Relaxed structures from a DFT study of Ti(N(CH3)2)2(NH2) adsorbed on N/Ti-terminated TiN(100)

They can include metastable forms and reference structures, such as a clean host or a free molecule. Learned potentials proposed many of the starting structures, and made any amorphous part.

A slab (C4H14N51Ti49), relaxed in rev-vdW-DF2 with the first 48 atoms held:
118
Lattice="10.7848 0 0 -4.148 9.9552 0 0 0 25" pbc="T T F"
N 0.01 0 6
Ti 2.084 0.415 6
N 4.158 0.83 6
Ti 6.232 1.244 6
N 8.306 1.659 6
Ti -0.405 2.074 6
N 1.669 2.489 6
Ti 3.743 2.904 6
N 5.817 3.318 6
Ti 7.891 3.733 6
N -0.82 4.148 6
Ti 1.254 4.563 6
N 3.328 4.978 6
Ti 5.402 5.392 6
N 7.476 5.807 6
Ti -1.234 6.222 6
N 0.84 6.637 6
Ti 2.914 7.052 6
N 4.988 7.466 6
Ti 7.062 7.881 6
N -1.649 8.296 6
Ti 0.425 8.711 6
N 2.499 9.126 6
Ti 4.573 9.54 6
Ti 0.01 0 8.115
N 2.084 0.415 8.115
Ti 4.158 0.83 8.115
N 6.232 1.244 8.115
Ti 8.306 1.659 8.115
N -0.405 2.074 8.115
Ti 1.669 2.489 8.115
N 3.743 2.904 8.115
Ti 5.817 3.318 8.115
N 7.891 3.733 8.115
Ti -0.82 4.148 8.115
N 1.254 4.563 8.115
Ti 3.328 4.978 8.115
N 5.402 5.392 8.115
Ti 7.476 5.807 8.115
N -1.234 6.222 8.115
Ti 0.84 6.637 8.115
N 2.914 7.052 8.115
Ti 4.988 7.466 8.115
N 7.062 7.881 8.115
Ti -1.649 8.296 8.115
N 0.425 8.711 8.115
Ti 2.499 9.126 8.115
N 4.573 9.54 8.115
Ti 2.054 0.403 10.235
N 4.158 0.828 10.244
Ti 6.264 1.226 10.243
N 8.307 1.66 10.238
Ti -0.422 2.039 10.242
N 1.666 2.486 10.241
Ti 3.749 2.897 10.21
N 5.817 3.311 10.236
Ti 7.893 3.701 10.223
N -0.818 4.146 10.238
Ti 1.259 4.563 10.21
N 3.327 4.976 10.233
Ti 5.401 5.391 10.207
N 7.479 5.806 10.233
Ti -1.235 6.233 10.206
N 0.839 6.637 10.238
Ti 2.909 7.074 10.222
N 4.987 7.474 10.24
Ti 7.051 7.917 10.219
N -1.644 8.3 10.24
Ti 0.45 8.718 10.233
N 0.005 0 10.256
N 2.503 9.127 10.257
Ti 4.571 9.562 10.347
Ti 4.145 0.84 12.23
Ti 1.673 2.504 12.229
Ti 5.795 3.334 12.22
Ti -0.804 4.171 12.219
Ti 3.315 4.963 12.22
Ti 7.494 5.803 12.215
Ti 0.837 6.62 12.228
Ti 5.004 7.373 12.227
Ti -1.634 8.281 12.228
Ti 8.29 1.745 12.349
N 2.103 0.416 12.394
N 6.205 1.261 12.368
N -0.387 2.104 12.37
N 3.739 2.903 12.384
N 7.885 3.777 12.351
N 1.256 4.562 12.387
N 5.401 5.386 12.387
N -1.233 6.22 12.382
N 2.914 7.026 12.36
N 7.069 7.859 12.358
N 0.41 8.7 12.395
Ti 2.442 9.086 12.377
N 4.572 9.539 12.42
Ti -4.072 9.943 12.378
Ti 4.523 9.801 14.329
N 8.275 1.785 14.576
N 2.641 9.041 14.71
N 6.557 9.828 14.707
H 5.608 0.833 14.883
H 0.31 1.947 14.874
H 7.362 2.114 14.904
H 8.986 2.441 14.914
H 3.605 7.161 14.956
H 6.44 7.719 14.956
H 1.844 7.094 15.13
H -2.707 8.376 15.128
H 1.709 0.899 15.223
H 0.59 9.271 15.226
C 0.611 0.997 15.341
C 2.735 7.725 15.342
C 7.006 8.586 15.34
C 1.56 9.796 15.346
H 0.397 1.055 16.428
H 2.822 7.808 16.445
H 6.893 8.628 16.442
H 1.735 9.931 16.433

A slab (C4H14N51Ti49), relaxed in rev-vdW-DF2 with the first 48 atoms held:
118
Lattice="10.7848 0 0 -4.148 9.9552 0 0 0 25" pbc="T T F"
N 0.01 0 6
Ti 2.084 0.415 6
N 4.158 0.83 6
Ti 6.232 1.244 6
N 8.306 1.659 6
Ti -0.405 2.074 6
N 1.669 2.489 6
Ti 3.743 2.904 6
N 5.817 3.318 6
Ti 7.891 3.733 6
N -0.82 4.148 6
Ti 1.254 4.563 6
N 3.328 4.978 6
Ti 5.402 5.392 6
N 7.476 5.807 6
Ti -1.234 6.222 6
N 0.84 6.637 6
Ti 2.914 7.052 6
N 4.988 7.466 6
Ti 7.062 7.881 6
N -1.649 8.296 6
Ti 0.425 8.711 6
N 2.499 9.126 6
Ti 4.573 9.54 6
Ti 0.01 0 8.115
N 2.084 0.415 8.115
Ti 4.158 0.83 8.115
N 6.232 1.244 8.115
Ti 8.306 1.659 8.115
N -0.405 2.074 8.115
Ti 1.669 2.489 8.115
N 3.743 2.904 8.115
Ti 5.817 3.318 8.115
N 7.891 3.733 8.115
Ti -0.82 4.148 8.115
N 1.254 4.563 8.115
Ti 3.328 4.978 8.115
N 5.402 5.392 8.115
Ti 7.476 5.807 8.115
N -1.234 6.222 8.115
Ti 0.84 6.637 8.115
N 2.914 7.052 8.115
Ti 4.988 7.466 8.115
N 7.062 7.881 8.115
Ti -1.649 8.296 8.115
N 0.425 8.711 8.115
Ti 2.499 9.126 8.115
N 4.573 9.54 8.115
N 0.015 0 10.236
Ti 2.11 0.421 10.222
N 4.159 0.829 10.247
Ti -0.408 2.072 10.21
N 1.676 2.489 10.239
Ti 3.773 2.882 10.244
N 5.817 3.318 10.246
Ti 7.872 3.722 10.226
N -0.819 4.147 10.236
Ti 1.262 4.559 10.21
N 3.331 4.972 10.237
Ti 5.407 5.365 10.227
N 7.479 5.807 10.235
Ti -1.23 6.218 10.208
N 0.841 6.638 10.24
Ti 2.915 7.056 10.215
N 4.989 7.461 10.236
Ti 7.059 7.882 10.21
N -1.648 8.294 10.236
Ti 0.43 8.733 10.226
Ti 4.558 9.549 10.213
N 8.299 1.658 10.255
N 2.497 9.133 10.257
Ti 6.213 1.259 10.364
Ti 1.654 2.498 12.223
Ti -0.81 4.161 12.224
Ti 3.312 4.987 12.225
Ti 7.496 5.82 12.223
Ti 0.829 6.623 12.229
Ti 5.006 7.462 12.222
Ti -1.654 8.276 12.221
Ti -4.127 9.942 12.22
Ti 8.386 1.667 12.258
Ti 2.522 9.049 12.26
N 2.056 0.405 12.36
Ti 4.092 0.8 12.365
N -0.398 2.074 12.388
N 3.726 2.912 12.375
Ti 5.82 3.397 12.359
N 7.915 3.746 12.362
N 1.256 4.561 12.385
N 5.403 5.423 12.371
N -1.231 6.219 12.386
N 2.917 7.046 12.389
N 7.066 7.88 12.383
N 0.423 8.684 12.377
N 4.587 9.531 12.373
N 6.24 1.249 12.469
Ti 6.091 1.401 14.428
N 4.195 0.682 14.574
N 5.838 3.428 14.63
H 3.722 3.424 14.791
H 4.779 9.505 14.779
H -0.067 9.652 14.83
H 7.921 3.739 14.902
H 4.492 5.016 15.042
H 6.925 5.223 14.987
H 3.49 1.217 15.092
C 4.596 3.926 15.228
C 6.959 4.141 15.248
N 7.355 0.625 15.645
C 4.415 9.796 15.773
H 9.361 0.412 16.29
H 4.583 3.784 16.329
H 6.917 4.079 16.353
H 4.235 8.876 16.367
H 5.893 1.605 16.846
C 6.825 1.013 16.95
H 7.542 1.639 17.517
H 6.572 0.13 17.57

A slab (C4H14N51Ti49), relaxed in rev-vdW-DF2 with the first 48 atoms held:
118
Lattice="10.7848 0 0 -4.148 9.9552 0 0 0 25" pbc="T T F"
N 0.01 0 6
Ti 2.084 0.415 6
N 4.158 0.83 6
Ti 6.232 1.244 6
N 8.306 1.659 6
Ti -0.405 2.074 6
N 1.669 2.489 6
Ti 3.743 2.904 6
N 5.817 3.318 6
Ti 7.891 3.733 6
N -0.82 4.148 6
Ti 1.254 4.563 6
N 3.328 4.978 6
Ti 5.402 5.392 6
N 7.476 5.807 6
Ti -1.234 6.222 6
N 0.84 6.637 6
Ti 2.914 7.052 6
N 4.988 7.466 6
Ti 7.062 7.881 6
N -1.649 8.296 6
Ti 0.425 8.711 6
N 2.499 9.126 6
Ti 4.573 9.54 6
Ti 0.01 0 8.115
N 2.084 0.415 8.115
Ti 4.158 0.83 8.115
N 6.232 1.244 8.115
Ti 8.306 1.659 8.115
N -0.405 2.074 8.115
Ti 1.669 2.489 8.115
N 3.743 2.904 8.115
Ti 5.817 3.318 8.115
N 7.891 3.733 8.115
Ti -0.82 4.148 8.115
N 1.254 4.563 8.115
Ti 3.328 4.978 8.115
N 5.402 5.392 8.115
Ti 7.476 5.807 8.115
N -1.234 6.222 8.115
Ti 0.84 6.637 8.115
N 2.914 7.052 8.115
Ti 4.988 7.466 8.115
N 7.062 7.881 8.115
Ti -1.649 8.296 8.115
N 0.425 8.711 8.115
Ti 2.499 9.126 8.115
N 4.573 9.54 8.115
Ti 2.054 0.439 10.247
N 4.151 0.828 10.235
Ti 6.232 1.244 10.214
N 8.314 1.662 10.241
N 1.669 2.491 10.238
Ti 3.715 2.892 10.226
N 5.816 3.32 10.237
Ti 7.927 3.735 10.222
Ti 1.229 4.534 10.238
N 3.326 4.978 10.235
Ti 5.411 5.393 10.207
N 7.478 5.811 10.24
Ti -1.234 6.192 10.227
N 0.838 6.634 10.239
Ti 2.913 7.054 10.209
N 4.988 7.465 10.237
Ti 7.058 7.905 10.231
N -1.651 8.297 10.241
Ti 0.416 8.718 10.208
N 2.497 9.125 10.233
Ti 4.591 9.545 10.22
N 0.008 0.002 10.255
Ti -0.382 2.078 10.346
N -0.818 4.143 10.256
Ti 4.18 0.815 12.225
Ti 8.217 1.64 12.227
Ti 5.806 3.333 12.221
Ti 3.343 5.005 12.22
Ti 7.46 5.816 12.226
Ti 0.849 6.65 12.224
Ti 4.973 7.45 12.224
Ti -1.636 8.287 12.225
Ti 2.49 9.107 12.219
Ti 1.762 2.523 12.346
N 2.103 0.395 12.376
N 6.228 1.24 12.388
N -0.393 2.061 12.425
N 3.788 2.917 12.358
N 7.874 3.729 12.378
Ti -0.841 4.213 12.372
N 1.27 4.591 12.357
N 5.401 5.395 12.383
N -1.237 6.24 12.387
N 2.911 7.053 12.389
N 7.059 7.858 12.389
N 0.424 8.709 12.383
N 4.55 9.533 12.359
Ti 6.625 9.878 12.36
Ti -0.044 2.084 14.334
N 1.889 2.627 14.637
N -0.989 3.883 14.644
N 10.582 0.098 14.713
H 2.673 0.665 14.782
H 8.785 3.963 14.784
H 1.543 4.716 14.791
H 8.741 1.167 14.934
H 3.257 4.229 14.919
H 4.405 9.377 14.928
H 3.881 1.971 14.966
H -2.581 8.942 14.997
C 2.839 1.664 15.201
C 2.213 3.944 15.187
C 9.241 0.217 15.276
H -0.547 4.579 15.255
H 6.712 8.032 15.303
C -3.594 9.025 15.415
H 2.759 1.605 16.306
H 2.162 3.947 16.295
H 9.252 0.237 16.383
H -3.508 9.243 16.499

A slab (C4H14N51Ti49, net moment 0.6 μB), relaxed in rev-vdW-DF2 with the first 48 atoms held:
118
Lattice="10.7848 0 0 -4.148 9.9552 0 0 0 25" pbc="T T F"
N 0.01 0 6
Ti 2.084 0.415 6
N 4.158 0.83 6
Ti 6.232 1.244 6
N 8.306 1.659 6
Ti -0.405 2.074 6
N 1.669 2.489 6
Ti 3.743 2.904 6
N 5.817 3.318 6
Ti 7.891 3.733 6
N -0.82 4.148 6
Ti 1.254 4.563 6
N 3.328 4.978 6
Ti 5.402 5.392 6
N 7.476 5.807 6
Ti -1.234 6.222 6
N 0.84 6.637 6
Ti 2.914 7.052 6
N 4.988 7.466 6
Ti 7.062 7.881 6
N -1.649 8.296 6
Ti 0.425 8.711 6
N 2.499 9.126 6
Ti 4.573 9.54 6
Ti 0.01 0 8.115
N 2.084 0.415 8.115
Ti 4.158 0.83 8.115
N 6.232 1.244 8.115
Ti 8.306 1.659 8.115
N -0.405 2.074 8.115
Ti 1.669 2.489 8.115
N 3.743 2.904 8.115
Ti 5.817 3.318 8.115
N 7.891 3.733 8.115
Ti -0.82 4.148 8.115
N 1.254 4.563 8.115
Ti 3.328 4.978 8.115
N 5.402 5.392 8.115
Ti 7.476 5.807 8.115
N -1.234 6.222 8.115
Ti 0.84 6.637 8.115
N 2.914 7.052 8.115
Ti 4.988 7.466 8.115
N 7.062 7.881 8.115
Ti -1.649 8.296 8.115
N 0.425 8.711 8.115
Ti 2.499 9.126 8.115
N 4.573 9.54 8.115
Ti 2.057 0.409 10.23
N 4.155 0.828 10.244
Ti 6.251 1.22 10.232
N 8.306 1.658 10.242
Ti -0.41 2.045 10.235
N 1.667 2.488 10.239
Ti 3.745 2.899 10.211
N 5.814 3.313 10.236
Ti 7.889 3.727 10.209
N -0.818 4.147 10.237
Ti 1.257 4.562 10.212
N 3.327 4.98 10.238
Ti 5.4 5.395 10.214
N 7.478 5.813 10.233
Ti -1.234 6.23 10.21
N 0.84 6.639 10.238
Ti 2.909 7.079 10.226
N 4.986 7.473 10.245
Ti 7.05 7.911 10.224
N -1.646 8.3 10.24
Ti 0.448 8.72 10.227
N 0.006 -0.001 10.25
N 2.504 9.128 10.254
Ti 4.573 9.555 10.32
Ti 4.149 0.842 12.232
Ti 1.668 2.499 12.232
Ti 5.796 3.329 12.226
Ti -0.805 4.168 12.224
Ti 3.316 4.967 12.226
Ti 7.49 5.809 12.216
Ti 0.835 6.626 12.227
Ti 5.001 7.39 12.233
Ti -1.635 8.286 12.228
Ti 8.283 1.754 12.272
N 2.1 0.416 12.384
N 6.213 1.266 12.385
N -0.398 2.101 12.375
N 3.739 2.906 12.382
N 7.889 3.756 12.371
N 1.253 4.564 12.386
N 5.402 5.39 12.39
N -1.235 6.223 12.384
N 2.916 7.03 12.37
N 7.066 7.865 12.354
N 0.411 8.706 12.383
Ti 2.441 9.113 12.378
N 4.58 9.553 12.441
Ti -4.08 9.952 12.375
Ti 8.654 0.056 14.415
N 2.74 8.947 14.574
N 6.583 9.874 14.639
H 7.674 3.355 14.771
H 2.701 7.943 14.765
H 0.217 2.007 14.863
H 6.543 7.765 14.902
H 1.709 1.029 15.075
H -2.626 8.491 15.068
H 2.047 9.404 15.176
C 0.616 1.066 15.265
C 7.077 8.653 15.274
N 8.213 1.508 15.594
C 7.763 2.866 15.751
H 6.776 2.917 16.26
H 0.475 1.069 16.364
H 8.47 3.464 16.367
H 6.963 8.699 16.376
H 4.575 9.739 16.73
C 8.37 0.832 16.872
H 7.415 0.759 17.434
H 9.117 1.328 17.524
